Relaxed point defects in HgP2 (P-3m1)

Each is one defect in a periodic cell, named by the atoms that it adds and removes. Nearby atoms may have rearranged, and its site needn't be the most stable one. Unless it was free, the lattice is the bulk crystal's, which may come from another functional.

One Hg vacancy (Hg23P48), relaxed in r2SCAN+D4:
71
Lattice="-9.7933 -5.6542 0 9.7933 -5.6542 0 0 0 15.0122" pbc="T T T"
Hg -4.896 -2.827 0
P -4.908 -6.6 3.132
P -1.644 -6.601 3.132
P 1.624 -6.604 3.132
P 4.887 -6.603 3.142
P -3.275 -3.775 3.142
P -0.011 -3.769 3.145
P 3.255 -3.777 3.132
P 6.524 -3.779 3.145
P -0.01 -9.441 3.156
P -6.542 -3.777 3.152
P -1.633 -0.943 3.161
P 1.612 -0.942 3.156
P -3.275 -7.542 4.357
P -0.011 -7.545 4.354
P 3.252 -7.541 4.365
P -8.168 -4.716 4.387
P -4.905 -4.721 4.365
P -1.643 -4.72 4.362
P 1.624 -4.72 4.357
P 4.884 -4.716 4.362
P 8.148 -4.714 4.386
P -3.274 -1.89 4.366
P -0.008 -1.895 4.386
P 3.254 -1.891 4.354
Hg -4.891 -8.476 7.507
Hg -1.644 -8.475 7.51
Hg 1.616 -8.471 7.513
Hg -6.528 -5.673 7.513
Hg 0.007 -5.652 7.507
Hg 3.282 -5.653 7.52
Hg 6.533 -5.666 7.522
Hg -9.785 -5.65 7.532
Hg -3.255 -5.64 7.52
Hg -4.921 -2.841 7.513
Hg -1.641 -2.818 7.522
Hg 1.632 -2.84 7.51
P 0.008 -9.415 10.633
P -8.15 -6.594 10.633
P -4.888 -6.591 10.649
P -1.624 -6.591 10.648
P 1.641 -6.591 10.649
P 3.273 -3.765 10.648
P -1.628 -0.94 10.635
P -3.254 -9.421 10.652
P 4.904 -6.594 10.652
P -6.523 -3.766 10.654
P -3.259 -3.764 10.652
P 0.008 -3.762 10.652
P -1.617 -10.365 11.861
P -6.523 -7.533 11.868
P -3.255 -7.534 11.873
P 0.008 -7.537 11.868
P 3.271 -7.534 11.876
P -8.162 -4.712 11.861
P -4.889 -4.708 11.876
P -1.625 -4.707 11.873
P 1.641 -4.706 11.873
P 4.904 -4.708 11.873
P -3.253 -1.878 11.872
P 0.008 -1.872 11.861
Hg 1.591 -8.556 15.006
Hg -1.571 -8.545 15.004
Hg -6.615 -5.653 15.006
Hg 3.267 -5.658 14.994
Hg 6.634 -5.651 15.011
Hg -3.267 -5.65 14.994
Hg 0 -5.624 14.996
Hg 4.923 -2.843 14.996
Hg -1.577 -2.738 15.011
Hg 1.608 -2.743 15.004
